Relaxed structures from a DFT study of the reaction O-H* + O-WCl4* → (O)2WCl3* + HCl (later ligand exchange; following O-H* + WCl5 → O-WCl4* + HCl; the grafted W is bonded to one O of the surface) on hydroxylated α-Al2O3(0001), with 15.3 bridging OH per nm²

They can include metastable forms and reference structures, such as a clean host or a free molecule. Learned potentials proposed many of the starting structures, and made any amorphous part.

A slab (Al49Cl3H19O84W, net moment 1 μB), relaxed in r2SCAN+rVV10 with the first 35 atoms held:
156
Lattice="12.5758 0 0 -6.2879 10.891 0 0 0 22.5" pbc="T T F"
Al 0.001 0 6
Al 8.085 1.556 6
Al 3.594 3.112 6
Al -0.897 4.668 6
Al 7.187 6.224 6
Al 2.696 7.78 6
Al -1.796 9.335 6
O 11.002 0.59 6.137
O 1.299 1.069 6.137
O 3.871 1.453 6.137
O 6.511 2.146 6.137
O 9.383 2.625 6.137
O -0.621 3.009 6.137
O 2.019 3.702 6.137
O 4.892 4.181 6.137
O 7.464 4.565 6.137
O -2.472 5.258 6.137
O 0.401 5.737 6.137
O 2.972 6.121 6.137
O 5.612 6.814 6.137
O -4.091 7.293 6.137
O -1.519 7.677 6.137
O 1.121 8.369 6.137
O 3.994 8.848 6.137
O 6.565 9.233 6.137
O -3.37 9.925 6.137
O -0.498 10.404 6.137
O 2.074 10.789 6.137
Al 5.391 1.038 7.002
Al 0.899 2.594 7.002
Al 8.984 4.149 7.002
Al 4.492 5.705 7.002
Al 0.001 7.261 7.002
Al -4.491 8.817 7.002
Al 3.594 10.373 7.002
Al 2.694 0.517 7.282
Al 10.777 2.072 7.282
Al 6.292 3.629 7.281
Al 1.797 5.189 7.275
Al -2.697 6.744 7.279
Al 5.392 8.298 7.281
Al 0.9 9.857 7.282
O 4.273 0.072 8.285
O 6.788 0.56 8.279
O 9.599 0.93 8.28
O -0.217 1.623 8.285
O 2.294 2.118 8.283
O 5.107 2.49 8.28
O 7.872 3.172 8.282
O 10.385 3.664 8.278
O 0.611 4.046 8.284
O 3.377 4.73 8.277
O 5.893 5.22 8.276
O 8.703 5.596 8.277
O -1.118 6.294 8.276
O 1.4 6.783 8.28
O 4.209 7.154 8.271
O 6.977 7.842 8.274
O -3.09 8.343 8.276
O -0.286 8.715 8.281
O 2.476 9.401 8.278
O 4.993 9.893 8.278
O -4.775 10.27 8.279
Al 3.601 3.109 9.141
Al -0.913 4.668 9.142
Al 8.087 1.549 9.161
Al 7.197 6.22 9.155
Al 2.703 7.79 9.151
Al -1.802 9.343 9.156
Al 6.287 10.885 9.16
Al 5.393 1.039 9.622
Al 0.885 2.578 9.603
Al 8.976 4.135 9.622
Al 4.518 5.702 9.596
Al -0.015 7.29 9.6
Al -4.489 8.814 9.61
Al 3.593 10.372 9.622
O 0.193 5.64 10.439
O 2.99 6.337 10.437
O 5.811 6.701 10.436
O 8.359 0.114 10.464
O 11.192 0.469 10.477
O 1.102 0.962 10.472
O 3.858 1.689 10.468
O 6.689 2.035 10.475
O 9.211 2.51 10.473
O -0.6 3.231 10.501
O 2.197 3.615 10.462
O 4.684 4.081 10.479
O 7.462 4.774 10.463
O -2.282 5.135 10.459
O 8.308 7.181 10.462
O -1.53 7.91 10.464
O 1.31 8.237 10.478
O 3.807 8.731 10.457
O 6.566 9.441 10.456
O -3.191 9.819 10.474
O -0.677 10.294 10.466
Al 1.781 5.243 11.197
Al 2.681 0.533 11.403
Al 10.789 2.058 11.424
Al 6.286 3.627 11.441
Al -2.696 6.742 11.38
Al 5.406 8.275 11.378
Al 0.914 9.842 11.405
Al 8.063 1.574 11.734
Al 3.595 3.127 11.71
Al -0.92 4.69 11.725
Al 7.169 6.191 11.73
Al 2.696 7.776 11.749
Al -1.804 9.38 11.726
Al 6.267 10.851 11.736
O 8.728 5.765 12.545
O 4.266 7.287 12.515
O 4.061 0.015 12.603
O 6.932 0.43 12.595
O 9.599 1.096 12.572
O 2.352 2.082 12.551
O 5.085 2.671 12.605
O 7.654 3.085 12.619
H 1.062 3.361 12.551
O -1.992 3.554 12.63
O 0.711 4.274 12.624
O 6.047 5.094 12.605
O -1.313 6.228 12.576
O 1.636 6.568 12.624
H -0.591 6.874 12.645
O 6.781 7.727 12.608
H 7.612 8.216 12.603
O -2.977 8.27 12.621
O -0.278 8.855 12.57
O 2.273 9.29 12.63
O 5.139 9.725 12.595
O -4.761 10.567 12.619
H 4.796 0.644 12.688
O -0.474 1.444 12.673
H 8.375 3.728 12.697
O 3.16 4.616 12.717
H 5.17 5.499 12.668
H 3.026 9.902 12.684
H 0.347 1.86 12.941
H -4.349 9.825 13.063
H 7.24 0.203 13.475
H 9.779 1.291 13.492
H 2.57 1.878 13.471
H 5.236 3.018 13.489
H -1.679 3.346 13.514
H 8.859 5.893 13.485
H 4.365 7.453 13.458
H -2.623 7.974 13.465
H -0.085 9.051 13.488
H 5.461 9.472 13.463
W 2.062 5.297 14.028
Cl 2.663 3.385 15.349
Cl 0.134 5.578 15.257
Cl 3.359 6.636 15.372

A slab (Al49Cl3H19O84W, net moment 1 μB), relaxed in r2SCAN+rVV10 with the first 35 atoms held:
156
Lattice="12.5758 0 0 -6.2879 10.891 0 0 0 22.5" pbc="T T F"
Al 0.001 0 6
Al 8.085 1.556 6
Al 3.594 3.112 6
Al -0.897 4.668 6
Al 7.187 6.224 6
Al 2.696 7.78 6
Al -1.796 9.335 6
O 11.002 0.59 6.137
O 1.299 1.069 6.137
O 3.871 1.453 6.137
O 6.511 2.146 6.137
O 9.383 2.625 6.137
O -0.621 3.009 6.137
O 2.019 3.702 6.137
O 4.892 4.181 6.137
O 7.464 4.565 6.137
O -2.472 5.258 6.137
O 0.401 5.737 6.137
O 2.972 6.121 6.137
O 5.612 6.814 6.137
O -4.091 7.293 6.137
O -1.519 7.677 6.137
O 1.121 8.369 6.137
O 3.994 8.848 6.137
O 6.565 9.233 6.137
O -3.37 9.925 6.137
O -0.498 10.404 6.137
O 2.074 10.788 6.137
Al 5.39 1.038 7.002
Al 0.899 2.594 7.002
Al 8.984 4.149 7.002
Al 4.492 5.705 7.002
Al 0.001 7.261 7.002
Al -4.49 8.817 7.002
Al 3.594 10.373 7.002
Al 2.696 0.518 7.282
Al 10.78 2.075 7.28
Al 6.29 3.631 7.281
Al 1.796 5.184 7.279
Al -2.695 6.743 7.283
Al 5.395 8.299 7.282
Al 0.895 9.857 7.278
O 4.276 0.067 8.282
O 6.79 0.558 8.277
O 9.6 0.933 8.278
O -0.215 1.619 8.284
O 2.297 2.112 8.273
O 5.105 2.49 8.273
O 7.873 3.179 8.276
O 10.385 3.667 8.275
O 0.613 4.047 8.279
O 3.373 4.736 8.286
O 5.888 5.228 8.277
O 8.7 5.601 8.276
O -1.111 6.292 8.283
O 1.4 6.788 8.278
O 4.204 7.154 8.283
O 6.97 7.844 8.279
O -3.089 8.336 8.282
O -0.283 8.713 8.287
O 2.477 9.404 8.276
O 4.992 9.894 8.28
O -4.773 10.265 8.28
Al -0.902 4.665 9.148
Al 2.693 7.79 9.119
Al 8.087 1.56 9.15
Al 3.596 3.103 9.15
Al 7.189 6.224 9.154
Al -1.804 9.338 9.169
Al -6.281 10.883 9.162
Al 5.388 1.048 9.612
Al 0.89 2.572 9.605
Al 8.98 4.148 9.614
Al 4.496 5.702 9.612
Al -0.005 7.272 9.611
Al -4.489 8.819 9.621
Al 3.604 10.384 9.61
O 6.703 2.051 10.443
O 2.2 3.566 10.447
O 8.372 0.119 10.454
O 11.192 0.478 10.474
O 1.119 0.953 10.466
O 3.873 1.679 10.464
O 9.209 2.518 10.469
O -0.608 3.238 10.475
O 4.7 4.076 10.462
O 7.46 4.791 10.46
O -2.284 5.141 10.452
O 0.23 5.651 10.469
O 2.933 6.341 10.471
O 5.792 6.705 10.465
O 8.299 7.187 10.465
O -1.505 7.9 10.488
O 1.31 8.275 10.487
O 3.813 8.741 10.456
O 6.564 9.453 10.468
O -3.176 9.802 10.476
O -0.692 10.293 10.458
Al 1.796 5.121 11.318
Al 0.875 9.908 11.341
Al 2.71 0.509 11.398
Al 10.791 2.067 11.412
Al 6.29 3.633 11.396
Al -2.709 6.74 11.39
Al 5.413 8.298 11.418
Al 2.737 7.785 11.647
Al 12.564 0.013 11.741
Al 8.077 1.595 11.724
Al 3.577 3.14 11.732
Al -0.925 4.679 11.72
Al 7.161 6.24 11.73
Al -1.778 9.341 11.775
O 6.912 0.473 12.5
O 4.217 7.326 12.541
H 4.829 0.609 12.65
O 9.602 1.086 12.578
O -0.409 1.539 12.63
O 2.435 2.014 12.595
O 5.107 2.674 12.574
O 7.659 3.106 12.621
O -2.034 3.547 12.609
O 0.64 4.34 12.579
O 3.126 4.698 12.568
O 6.021 5.119 12.591
H 3.861 5.328 12.647
O 8.698 5.761 12.564
O -1.367 6.185 12.587
H -0.648 6.821 12.614
O 6.775 7.765 12.624
O -2.912 8.218 12.633
O 2.281 9.307 12.632
O 5.128 9.78 12.607
O -4.755 10.432 12.568
O -2.208 10.882 12.618
H 0.361 2.13 12.67
H 8.394 3.74 12.665
H 7.529 8.377 12.662
O -0.207 8.947 12.688
O 1.536 6.933 12.835
H 2.995 9.949 12.833
H 6.997 0.275 13.444
H 9.727 1.321 13.499
H 2.759 1.762 13.463
H 5.292 2.878 13.491
H -1.684 3.3 13.469
H 0.857 4.628 13.467
H 6.334 4.88 13.466
H 8.881 5.998 13.474
H 4.244 7.437 13.499
H -2.562 7.958 13.492
H 5.426 9.502 13.477
H -4.568 10.608 13.489
W 1.023 8.218 14.008
Cl 1.083 10.251 15.255
Cl -0.554 7.262 15.36
Cl 2.836 7.53 15.432

A slab (Al49Cl3H19O84W, net moment 1 μB), relaxed in r2SCAN+rVV10 with the first 35 atoms held:
156
Lattice="12.5758 0 0 -6.2879 10.891 0 0 0 22.5" pbc="T T F"
Al 0.001 0 6
Al 8.085 1.556 6
Al 3.594 3.112 6
Al -0.897 4.668 6
Al 7.187 6.224 6
Al 2.696 7.78 6
Al -1.796 9.335 6
O 11.002 0.59 6.137
O 1.299 1.069 6.137
O 3.871 1.453 6.137
O 6.511 2.146 6.137
O 9.383 2.625 6.137
O -0.621 3.009 6.137
O 2.019 3.702 6.137
O 4.892 4.181 6.137
O 7.464 4.565 6.137
O -2.472 5.258 6.137
O 0.401 5.737 6.137
O 2.972 6.121 6.137
O 5.612 6.814 6.137
O -4.091 7.293 6.137
O -1.519 7.677 6.137
O 1.121 8.369 6.137
O 3.994 8.848 6.137
O 6.565 9.233 6.137
O -3.37 9.925 6.137
O -0.498 10.404 6.137
O 2.074 10.789 6.137
Al 5.391 1.038 7.002
Al 0.899 2.594 7.002
Al 8.984 4.149 7.002
Al 4.492 5.705 7.002
Al 0.001 7.261 7.002
Al -4.491 8.817 7.002
Al 3.594 10.373 7.002
Al 2.695 0.515 7.281
Al 10.777 2.072 7.282
Al 6.292 3.629 7.281
Al 1.797 5.19 7.276
Al -2.695 6.745 7.279
Al 5.391 8.299 7.282
Al 0.9 9.857 7.282
O 4.275 0.071 8.285
O 6.786 0.562 8.281
O 9.597 0.933 8.281
O -0.217 1.621 8.285
O 2.294 2.115 8.281
O 5.107 2.491 8.282
O 7.87 3.174 8.285
O 10.384 3.663 8.28
O 0.611 4.043 8.283
O 3.379 4.728 8.276
O 5.893 5.221 8.277
O 8.703 5.595 8.276
O -1.117 6.292 8.273
O 1.401 6.784 8.279
O 4.21 7.153 8.274
O 6.975 7.843 8.275
O -3.09 8.343 8.273
O -0.283 8.716 8.279
O 2.474 9.403 8.277
O 4.991 9.895 8.276
O -4.776 10.27 8.278
Al 3.599 3.108 9.136
Al -0.911 4.669 9.14
Al 8.086 1.551 9.163
Al 7.197 6.221 9.15
Al 2.703 7.793 9.159
Al -1.8 9.34 9.158
Al 6.286 10.882 9.16
Al 5.391 1.037 9.624
Al 0.885 2.574 9.6
Al 8.977 4.14 9.621
Al 4.518 5.706 9.598
Al -0.009 7.288 9.599
Al -4.49 8.816 9.612
Al 3.588 10.373 9.622
O 0.197 5.634 10.434
O 2.985 6.329 10.434
O 5.818 6.697 10.445
O 3.8 8.736 10.45
O 8.354 0.122 10.466
O 11.185 0.476 10.476
O 1.102 0.96 10.474
O 3.854 1.686 10.47
O 6.684 2.042 10.482
O 9.202 2.518 10.48
O -0.601 3.224 10.499
O 2.199 3.609 10.455
O 4.692 4.083 10.483
O 7.463 4.784 10.47
O -2.279 5.133 10.459
O 8.321 7.18 10.45
O -1.521 7.908 10.454
O 1.311 8.232 10.481
O 6.562 9.45 10.455
O -3.187 9.816 10.466
O -0.68 10.297 10.473
Al 1.782 5.236 11.198
Al 2.679 0.511 11.397
Al 10.781 2.059 11.424
Al 6.287 3.641 11.426
Al -2.676 6.743 11.383
Al 5.394 8.279 11.39
Al 0.916 9.84 11.405
Al 8.053 1.579 11.741
Al 3.589 3.129 11.701
Al -0.914 4.68 11.72
Al 7.2 6.249 11.717
Al -1.811 9.369 11.734
Al 6.243 10.853 11.738
Al 2.706 7.771 11.768
H 1.075 3.357 12.534
O 4.266 7.351 12.545
O 4.044 0.007 12.617
O 6.929 0.436 12.607
O 9.592 1.11 12.577
O 2.348 2.064 12.559
O 5.084 2.682 12.595
O 7.647 3.106 12.635
O -1.993 3.552 12.628
O 0.712 4.263 12.611
O 6.02 5.159 12.588
O 8.733 5.756 12.557
O -1.294 6.209 12.579
O 1.631 6.562 12.636
H -0.575 6.857 12.648
O 6.802 7.769 12.591
O -2.932 8.224 12.6
H 7.551 8.385 12.624
O -0.271 8.86 12.569
O 2.27 9.295 12.624
O 5.1 9.738 12.575
O -4.77 10.445 12.565
H 4.789 0.628 12.682
O -0.473 1.446 12.686
H 8.388 3.732 12.673
O 3.149 4.623 12.695
H 4.548 6.437 12.687
H 3.04 9.885 12.684
H 0.355 1.892 12.878
H 5.315 9.378 13.44
H 7.263 0.183 13.47
H 9.778 1.291 13.497
H 2.593 1.971 13.494
H 5.165 2.91 13.524
H -1.675 3.348 13.511
H 6.264 4.947 13.492
H 8.9 5.981 13.473
H -2.592 7.964 13.46
H -0.074 9.044 13.488
H -4.572 10.584 13.49
W 2.062 5.293 14.03
Cl 2.774 3.341 15.302
Cl 0.133 5.436 15.281
Cl 3.303 6.619 15.392
